Relaxed crystal structures

RaBaHf2O6 (Fm-3m), relaxed in HSE06:
{"group": "Fm-3m", "cell": {"a": 8.389}, "sites": [["Ba", "4a", 0, 0, 0], ["Ra", "4b", 0.5, 0.5, 0.5], ["Hf", "8c", 0.25, 0.25, 0.25], ["O", "24d", 0, 0.25, 0.25]]}

BaSrHf2O6 (Imm2), relaxed in HSE06:
{"group": "Imm2", "cell": {"a": 5.854, "b": 8.241, "c": 5.86}, "sites": [["Ba", "2a", 0, 0, 0.502], ["Sr", "2b", 0, 0.5, 0.4926], ["Hf", "4d", 0, 0.2502, 0.0008], ["O", "2a", 0, 0, 0.0454], ["O", "2b", 0, 0.5, 0.9364], ["O", "8e", 0.2431, 0.2789, 0.2589]]}

Ba2ThHfO6 (C2/m), relaxed in HSE06:
{"group": "I2/m", "cell": {"a": 6.166, "b": 6.131, "c": 8.639, "beta": 90.4}, "sites": [["Ba", "4i", 0.5071, 0, 0.2487], ["Th", "2a", 0, 0, 0], ["Hf", "2c", 0, 0, 0.5], ["O", "4i", 0.071, 0, 0.2621], ["O", "8j", 0.263, 0.2598, 0.9612]]}

RaBaTh2O6 (Imm2), relaxed in HSE06:
{"group": "Imm2", "cell": {"a": 6.403, "b": 8.998, "c": 6.42}, "sites": [["Ra", "2a", 0, 0, 0.511], ["Ba", "2b", 0, 0.5, 0.4839], ["Th", "4d", 0, 0.2503, 0.0001], ["O", "2a", 0, 0, 0.0861], ["O", "2b", 0, 0.5, 0.9024], ["O", "8e", 0.245, 0.3023, 0.2555]]}
